Relaxed surfaces of Ba2Mg2LiAl5N8 (P-1)

Miller indices refer to the conventional cell with roughly a = 6.0 Å, b = 7.7 Å, c = 10.2 Å, alpha = 82.7°, beta = 76.5°, gamma = 79.3°. A slab's termination, or an adsorbate's site, needn't be the most stable one. Unless it was free, the lattice is the bulk crystal's, which may come from another functional.

A (01-1) slab (20 Al, 8 Ba, 4 Li, 8 Mg and 32 N atoms), relaxed in r2SCAN:
72
Lattice="6.0015 0 0 2.146 12.9766 0 0 0 27.3981" pbc="T T F"
Ba 5.465 1.61 8.036
Ba 3.415 7.735 8.003
N 1.901 6.058 8.864
N 3.02 2.494 9.022
N 6.141 12.519 9.038
N 7.145 9.001 9.095
Mg 1.721 4.08 9.202
Mg 5.812 10.535 9.233
Al 6.694 7.262 9.412
Al 2.741 0.774 9.635
N 5.901 3.55 10.038
N 1 0.19 10.096
N 5.082 6.871 10.195
N 4.071 9.925 10.269
Al 4.125 2.97 10.468
Al 2.183 9.472 10.54
Al 7.279 12.709 10.489
Li 3.01 6.124 10.559
Al 5.443 5.142 10.982
Li 0.671 1.971 11.071
Al 3.593 11.606 11.068
Al 4.484 8.334 11.212
N 4.156 1.194 11.348
N 7.706 11.099 11.437
N 3.705 4.459 11.527
N 2.566 7.966 11.673
Mg 1.961 4.039 12.503
N 6.509 5.543 12.58
Mg 6.056 10.593 12.6
Al 2.838 0.815 12.685
Al 7.049 7.351 12.666
N 4.517 11.956 12.651
N 5.563 8.558 12.769
N 1.441 2.08 12.892
Ba 5.003 3.126 13.622
Ba 3.951 6.306 13.594
Ba 3.078 9.794 13.804
Ba 8.028 12.973 13.776
N 3.443 1.043 14.506
N 1.466 7.541 14.629
Al 2.046 2.308 14.713
N 2.512 4.144 14.747
Al 5.982 8.749 14.733
Mg 0.973 5.507 14.798
N 6.522 10.556 14.818
Mg 5.069 12.06 14.896
N 4.463 8.134 15.726
N 3.324 11.641 15.871
N 5.325 5 15.961
N 0.728 1.93 16.05
Al 2.545 7.765 16.186
Li 4.213 1.152 16.327
Al 3.437 4.494 16.33
Al 7.588 10.958 16.416
Li 4.02 9.976 16.839
Al 0.759 0.153 16.93
Al 5.752 3.391 16.91
Al 4.847 6.628 16.858
N 2.959 6.175 17.129
N 1.947 9.229 17.203
N 3.884 2.933 17.302
N 7.13 12.55 17.36
Al 2.142 2.349 17.763
Al 6.337 8.838 17.986
Mg 1.217 5.565 18.165
Mg 5.309 12.019 18.196
N 5.886 7.099 18.304
N 1.863 0.629 18.376
N 0.889 3.581 18.36
N 5.128 10.042 18.534
Ba 5.42 1.514 19.362
Ba 3.614 8.365 19.395

A (01-1) slab (30 Al, 12 Ba, 6 Li, 12 Mg and 48 N atoms), relaxed in r2SCAN with the first 44 atoms held:
108
Lattice="6.0015 0 0 2.146 12.9766 0 0 0 33.1564" pbc="T T F"
N 5.567 8.556 12.743
N 1.469 2.083 12.87
Ba 3.921 6.316 13.624
Ba 5.875 0.012 13.74
Ba 5.01 3.111 13.658
Ba 3.109 9.784 13.774
N 3.414 1.041 14.528
Al 2.017 2.293 14.731
N 1.463 7.544 14.655
Al 5.997 8.761 14.744
N 6.532 10.569 14.747
N 2.516 4.122 14.795
Mg 0.984 5.503 14.823
Mg 5.081 12.067 14.889
N 4.452 8.164 15.71
N 0.557 1.911 15.93
N 3.354 11.64 15.861
N 5.366 4.989 16.018
Al 2.525 7.809 16.226
Li 4.277 1.216 16.305
Al 3.48 4.478 16.335
Al 7.598 10.939 16.311
Al 0.801 0.234 16.845
Al 4.918 6.695 16.822
Al 5.873 3.364 16.93
Li 4.121 9.957 16.852
N 3.032 6.184 17.139
N 1.839 9.262 17.226
N 7.191 12.51 17.296
N 3.946 3.009 17.446
Mg 1.412 5.67 18.334
Mg 5.463 12.083 18.268
N 1.866 0.604 18.41
Al 2.401 2.413 18.412
N 5.882 7.051 18.361
Al 6.381 8.88 18.425
N 0.934 3.629 18.501
N 4.984 10.133 18.629
Ba 5.29 1.39 19.382
Ba 2.523 11.161 19.416
Ba 4.477 4.857 19.532
Ba 3.388 8.062 19.498
N 6.929 9.09 20.286
N 2.831 2.617 20.413
Ba 5.448 1.627 8.036
Ba 3.421 7.727 7.995
N 1.913 6.05 8.862
N 3.03 2.493 9.037
N 6.135 12.519 9.035
N 7.146 8.988 9.086
Mg 1.726 4.077 9.216
Mg 5.819 10.528 9.23
Al 6.699 7.249 9.407
Al 2.731 0.77 9.622
N 0.997 0.188 10.08
N 5.905 3.551 10.05
N 5.088 6.857 10.19
N 4.071 9.913 10.257
Al 4.131 2.964 10.491
Al 2.184 9.462 10.53
Al 7.281 12.707 10.478
Li 3.022 6.118 10.557
Al 5.442 5.138 11.001
Al 3.595 11.601 11.048
Li 0.662 1.962 11.071
Al 4.489 8.322 11.199
N 4.188 1.191 11.369
N 7.71 11.093 11.414
N 3.707 4.461 11.54
N 2.566 7.956 11.674
Mg 1.96 4.033 12.494
N 6.509 5.538 12.607
Mg 6.064 10.591 12.582
N 4.521 11.957 12.63
Al 2.844 0.815 12.684
Al 7.041 7.347 12.666
Al 1.358 3.826 20.49
N 1.889 5.635 20.55
Al 5.554 10.358 20.473
N 6.023 12.193 20.527
Mg 2.334 0.582 20.575
Mg 6.438 7.14 20.662
N 5.832 3.217 21.482
N 4.692 6.712 21.616
N 0.688 0.08 21.742
N 4.21 9.982 21.787
Al 3.909 2.851 21.957
Li 1.735 9.211 22.085
Al 6.949 12.549 22.108
Al 2.957 6.035 22.156
Al 6.214 1.711 22.626
Li 5.376 5.055 22.6
Al 4.267 8.209 22.666
Al 3.263 11.443 22.678
N 4.327 1.261 22.9
N 3.31 4.316 22.966
N 2.494 7.622 23.106
N 7.401 10.986 23.077
Al 5.667 10.403 23.534
Al 1.699 3.924 23.749
Mg 2.579 0.645 23.927
Mg 6.672 7.097 23.94
N 1.253 2.185 24.07
N 5.368 8.68 24.119
N 4.409 11.631 24.121
N 6.486 5.123 24.295
Ba 2.95 9.546 25.12
Ba 4.977 3.446 25.162
